Relaxed point defects in SbAs3Te6 (Cm)

Each is one defect in a periodic cell, named by the atoms that it adds and removes. Nearby atoms may have rearranged, and its site needn't be the most stable one. Unless it was free, the lattice is the bulk crystal's, which may come from another functional.

One Sb vacancy (As18Sb5Te36), relaxed in r2SCAN+rVV10:
59
Lattice="0 12.2602 0 -6.3769 -6.1301 -10.1127 -8.3206 18.3903 10.1633" pbc="T T T"
Te -6.203 -2.146 -7.102
Te -6.296 2.009 -7.046
Te -6.224 6.108 -7.046
As -5.143 -0.053 -5.642
As -5.103 4.093 -5.615
As -5.159 8.092 -5.562
As -8.725 4.204 -4.494
As -8.744 12.242 -4.453
As -8.684 8.231 -4.369
Te -3.74 2 -3.39
Te -3.771 6.037 -3.367
Te -3.782 10.168 -3.357
Te -11.121 16.428 -3.397
Te -11.121 8.22 -3.295
Te -11.149 12.315 -3.34
Te -7.639 14.34 -2.974
Te -7.637 6.166 -2.895
Te -7.647 10.272 -2.897
As -2.696 12.239 -1.583
As -2.819 8.165 -1.474
As -10.037 14.351 -1.524
As -2.797 4.038 -1.446
As -10.393 10.196 -1.444
As -10.183 18.39 -1.402
Te -12.951 22.362 -0.563
Te -5.442 4.088 -0.522
Te -5.478 8.188 -0.5
Te -5.615 12.284 -0.469
Te -12.799 18.195 -0.422
Te -12.309 13.471 0.109
Te -1.83 10.177 0.236
Te -1.82 1.998 0.269
Te -1.836 6.097 0.279
Te -9.268 8.222 0.309
Te -9.1 16.38 0.265
Te -9.759 12.456 0.48
Sb -4.509 6.142 1.422
Sb -4.549 10.266 1.356
Sb -4.545 14.281 1.355
Sb -11.961 20.469 1.421
Sb -11.752 16.206 1.486
Te -7.224 10.268 3.056
Te -7.222 14.347 3.077
Te -7.229 18.418 3.098
Te -11.02 22.483 3.495
Te -3.606 8.211 3.566
Te -3.569 12.302 3.585
Te -3.596 16.359 3.588
Te -10.991 18.326 3.556
Te -10.942 14.19 3.74
As -6.072 12.272 4.506
As -6.075 16.384 4.53
As -6.077 20.479 4.52
As -9.828 16.06 5.511
As -9.658 20.443 5.683
As -9.652 24.389 5.766
Te -8.643 18.428 7.245
Te -8.633 26.457 7.187
Te -8.583 22.384 7.266
